Relaxed surfaces of ZnMg3S4 (Pmn21)

Miller indices refer to the conventional cell with roughly a = 8.0 Å, b = 6.9 Å, c = 6.4 Å. A slab's termination, or an adsorbate's site, needn't be the most stable one. Unless it was free, the lattice is the bulk crystal's, which may come from another functional.

A (120) slab (24 Mg, 32 S and 8 Zn atoms), relaxed in r2SCAN:
64
Lattice="6.4158 0 0 0 17.3141 0 0 0 26.5729" pbc="T T F"
S 3.94 1.282 7.067
S 0.747 3.753 7.409
Mg 6.211 1.597 7.574
Mg 3.024 3.308 7.823
S 3.958 8.18 7.933
S 0.889 10.59 8.17
Mg 6.251 8.495 8.434
Zn 2.994 10.058 8.7
S 4.082 14.961 8.684
Mg 3.309 17.223 8.948
S 0.812 17.278 9.082
Zn 6.166 15.264 9.324
Mg 0.07 4.586 9.564
S 4.021 4.506 9.671
Mg 3.277 6.844 9.83
S 0.812 6.889 9.958
S 4.019 11.345 10.328
Mg 0.074 11.425 10.277
Mg 3.282 13.685 10.545
S 0.815 13.744 10.654
S 4.015 0.942 11.136
Mg 0.06 0.95 11.231
S 0.912 3.214 11.433
Zn 3.264 3.154 11.45
Zn 0.054 7.759 12.014
S 4.119 7.769 11.953
S 0.81 9.989 12.181
Mg 3.272 10.04 12.263
S 4.018 14.515 12.768
Mg 0.057 14.586 12.837
Mg 3.287 16.851 13.023
S 0.824 16.898 13.101
Mg 0.079 4.109 13.55
S 4.031 4.061 13.472
Mg 3.264 6.374 13.736
S 0.81 6.445 13.805
Mg 0.064 10.92 14.31
S 4.018 10.971 14.392
S 0.912 13.19 14.62
Zn 3.262 13.2 14.559
S 4.12 0.431 15.14
Zn 0.056 0.492 15.123
Mg 3.268 2.696 15.341
S 0.807 2.704 15.437
S 4.023 7.215 15.919
Mg 0.074 7.274 16.028
S 0.811 9.614 16.245
Mg 3.282 9.535 16.296
S 4.02 14.071 16.615
Mg 0.069 14.116 16.743
S 0.813 16.454 16.902
Mg 3.278 16.374 17.009
Zn 2.958 5.696 17.248
S 4.02 3.682 17.491
Mg 0.101 3.736 17.625
S 0.874 5.999 17.889
Zn 6.202 10.901 17.873
Mg 3.043 12.465 18.139
S 4.097 10.37 18.403
S 0.75 12.78 18.64
Mg 6.232 0.337 18.75
Mg 3.003 2.049 18.999
S 3.955 17.206 19.164
S 0.733 2.363 19.506

A (010) slab (12 Mg, 16 S and 4 Zn atoms), relaxed in r2SCAN:
32
Lattice="6.4158 0 0 0 7.9448 0 0 0 25.952" pbc="T T F"
S 4.037 0 7.138
S 3.908 3.972 7.067
Mg 6.166 3.972 7.61
Zn 6.121 0 7.82
Mg 3.291 1.992 8.269
Mg 3.291 5.953 8.269
S 0.797 1.932 8.398
S 0.797 6.013 8.398
S 4.024 2.04 10.666
S 4.024 5.905 10.666
Mg 0.059 1.985 10.764
Mg 0.059 5.96 10.764
Mg 3.295 0 11.817
S 0.934 3.972 11.84
Zn 3.288 3.972 11.774
S 0.837 0 11.942
S 4.045 3.972 14.01
S 4.142 0 14.112
Mg 0.088 3.972 14.135
Zn 0.08 0 14.178
Mg 3.267 1.988 15.189
Mg 3.267 5.957 15.189
S 0.817 1.933 15.286
S 0.817 6.012 15.286
S 4.005 2.041 17.554
S 4.005 5.904 17.554
Mg 0.083 1.98 17.684
Mg 0.083 5.964 17.684
Zn 2.913 3.972 18.132
Mg 2.958 0 18.342
S 0.829 3.972 18.814
S 0.701 0 18.885

A (013) slab (36 Mg, 48 S and 12 Zn atoms), relaxed in r2SCAN with the first 36 atoms held:
96
Lattice="7.9448 0 0 0 21.6067 0 0 0 26.5993" pbc="T T F"
Mg 1.977 8.749 11.244
Mg 5.968 8.749 11.244
S 1.932 11.199 11.271
S 6.013 11.199 11.271
Mg 1.995 18.48 11.578
Mg 5.95 18.48 11.578
S 3.972 19.869 11.94
S 0 19.789 12.064
Zn 0 5.463 12.256
Mg 3.972 5.511 12.259
S 0 7.81 12.33
S 3.972 7.946 12.387
Mg 0 15.155 12.619
Zn 3.972 15.193 12.59
S 2.04 16.476 12.989
S 5.904 16.476 12.989
Mg 1.977 2.182 13.286
Mg 5.968 2.182 13.286
S 1.932 4.632 13.313
S 6.013 4.632 13.313
Mg 1.995 11.913 13.62
Mg 5.95 11.913 13.62
S 3.972 13.302 13.982
S 0 13.222 14.106
Zn 0 20.502 14.298
Mg 3.972 20.55 14.301
S 0 1.242 14.373
S 3.972 1.379 14.429
Zn 3.972 8.626 14.632
Mg 0 8.588 14.661
S 2.04 9.909 15.031
S 5.904 9.909 15.031
Mg 1.977 17.221 15.329
Mg 5.968 17.221 15.329
S 1.932 19.672 15.355
S 6.013 19.672 15.355
S 0.595 2.777 7.556
S 0.01 11.536 7.936
S 3.974 11.657 7.907
Mg 1.565 0.65 7.989
S 3.814 21.449 8.192
Mg 2.038 10.446 8.289
Mg 5.92 10.462 8.29
S 7.56 20.968 8.337
S 2.096 8.066 8.842
S 5.868 8.087 8.835
Zn 0.009 18.93 8.952
Mg 6.622 3.096 9.121
Mg 3.982 19.312 9.101
Zn 3.987 6.796 9.154
Mg 0 6.996 9.228
S 5.934 17.823 9.202
S 1.995 17.851 9.186
Mg 1.947 3.549 9.424
S 4.135 4.677 9.748
S 0.015 4.867 10.084
Zn 0.002 12.033 10.194
Mg 1.954 15.682 10.157
Mg 5.963 15.672 10.182
Mg 3.972 12.12 10.281
S 7.936 14.41 10.282
S 3.955 14.519 10.318
Zn 3.936 0.39 10.457
Mg 7.806 0.138 10.653
S 1.934 1.509 10.875
S 5.875 1.579 10.891
Mg 5.883 5.286 15.622
Mg 2.005 5.256 15.708
S 3.956 6.691 15.996
S 7.938 6.59 16.123
S 0.003 16.177 16.208
S 3.971 16.339 16.281
Zn 0.042 13.747 16.518
Mg 3.996 13.89 16.486
Mg 7.914 1.791 16.761
Zn 3.893 1.994 16.896
S 5.919 3.286 16.957
S 1.777 3.452 17.274
S 1.991 13.065 17.421
S 6.026 13.141 17.446
Mg 2.144 10.664 17.496
Mg 5.98 10.76 17.556
Mg 1.93 20.418 17.88
Mg 5.916 20.439 17.873
S 3.908 0.148 18.116
Mg 7.608 4.594 18.124
S 7.9 0.052 18.3
Mg 4.627 7.448 18.256
Zn 7.648 7.783 18.274
Mg 7.916 17.333 18.344
Zn 3.945 17.548 18.275
S 0.096 9.88 18.479
S 4.075 9.677 18.551
S 5.881 18.294 19.049
S 2.007 18.278 19.059
S 6.453 6.279 19.387

A (110) slab (12 Mg, 16 S and 4 Zn atoms), relaxed in r2SCAN:
32
Lattice="6.4158 0 0 0 10.508 0 0 0 23.8962" pbc="T T F"
S 0.883 2.303 7.04
S 3.959 10.44 7.565
Zn 2.972 1.938 7.714
Mg 6.253 0.389 7.928
S 0.76 6.092 8.322
Mg 0.115 3.818 8.767
Mg 3.025 5.844 8.821
S 4.036 3.661 8.865
Mg 3.281 9.741 9.78
S 0.815 9.805 9.849
Mg 0.085 7.471 10.159
S 4.036 7.453 10.286
S 0.821 2.954 11.035
Mg 3.29 2.983 11.131
S 4.124 0.737 11.535
Zn 0.057 0.77 11.507
Zn 3.265 6.734 12.39
S 0.916 6.768 12.361
Mg 0.082 4.522 12.765
S 4.029 4.55 12.861
S 0.828 0.051 13.61
Mg 3.293 0.034 13.738
S 4.023 8.208 14.048
Mg 0.073 8.272 14.116
S 0.829 3.844 15.031
Mg 6.233 1.66 15.075
Mg 3.323 3.687 15.129
S 3.968 1.413 15.574
Mg 3.045 7.115 15.968
Zn 6.18 5.566 16.183
S 0.751 7.573 16.331
S 4.091 5.201 16.856

A (112) slab (24 Mg, 32 S and 8 Zn atoms), relaxed in r2SCAN with the first 24 atoms held:
64
Lattice="10.508 0 0 -1.5057 12.2194 0 0 0 24.8501" pbc="T T F"
Mg 1.5 2.391 10.636
S -0.811 9.938 10.641
S 7.526 3.463 10.86
Zn 8.245 8.108 10.868
Zn 8.262 1.274 11.314
S 6.06 8.872 11.292
S 3.732 2.44 11.609
Mg 4.499 7.001 11.562
Mg 4.517 0.169 12.008
S 2.267 7.848 12.041
S -0.061 1.311 12.188
Mg 0.77 5.933 12.23
S 8.981 6.719 12.62
Mg -0.777 11.261 12.711
S 6.81 0.25 12.849
Mg 7.489 4.798 12.921
S 5.196 5.513 13.371
Mg 6.001 10.185 13.367
Zn 3.744 3.682 13.598
S 1.519 11.257 13.59
S 1.558 4.446 14.023
Zn 2.255 9.068 14.044
Mg -0.002 2.575 14.292
S 8.233 10.234 14.339
S 9.171 3.959 7.182
S 5.451 9.31 7.239
Mg -0.573 6.292 7.379
S 5.266 2.244 7.849
Mg 7.661 2.194 7.879
S 1.333 7.678 7.91
Mg 5.927 7.344 8.236
S 1.672 1.163 8.546
Zn 3.875 0.663 8.657
S 8.19 6.872 8.941
Zn 2.291 6.031 9.028
S 8.302 0.224 9.231
Mg -1.413 11.786 9.227
Mg 5.316 10.399 9.274
S 4.484 5.762 9.45
Mg 9.009 4.647 9.474
Mg 5.208 3.458 9.917
S 2.998 11.074 9.922
Mg 1.442 9.132 9.978
S 0.839 4.678 10.195
S 8.267 3.388 14.719
Mg 8.905 7.913 14.797
Mg 6.615 1.622 15.004
S 4.487 9.087 14.983
S 4.24 2.329 15.53
S 0.704 8.207 15.533
Mg 5.285 6.688 15.589
Mg 3.105 0.05 15.79
Zn 8.041 11.93 15.855
S 0.878 1.049 16.033
Mg 1.447 5.991 16.012
Zn 8.832 4.881 16.408
S 7.585 6.75 16.422
Mg 2.059 3.153 16.557
Mg 4.653 10.835 16.689
S 7.671 0.371 16.826
Mg 2.574 8.578 17.047
S 3.513 6.345 17.182
S 0.261 4.528 17.485
S 2.52 10.909 17.62

A (100) slab (12 Mg, 16 S and 4 Zn atoms), relaxed in r2SCAN with the first 16 atoms held:
32
Lattice="6.4158 0 0 0 6.8774 0 0 0 28.2776" pbc="T T F"
Zn 0.003 1.157 11.132
S 4.073 1.175 11.132
S 0.771 5.816 11.132
Mg 3.228 5.765 11.132
S 0.765 2.264 13.064
Mg 3.22 2.281 13.128
Mg 0.012 4.597 13.11
S 3.973 4.613 13.173
Mg 0.02 1.113 15.105
S 3.979 1.061 15.105
S 0.865 5.703 15.105
Zn 3.211 5.72 15.105
S 3.973 4.613 17.037
S 0.765 2.264 17.145
Mg 3.22 2.281 17.082
Mg 0.012 4.597 17.1
S 3.932 1.147 7.059
S 0.857 5.612 7.065
Mg 6.23 0.808 7.514
Zn 2.971 6.081 7.618
Mg 3.25 2.289 9.077
Mg 0.057 4.591 9.1
S 3.998 4.633 9.102
S 0.78 2.25 9.207
Zn 0.031 1.177 19.137
S 4.076 1.178 19.083
S 0.765 5.801 19.092
Mg 3.238 5.758 19.123
Mg 3.013 2.559 20.74
Mg 6.2 4.314 20.725
S 0.713 2.165 21.11
S 3.919 4.688 21.183
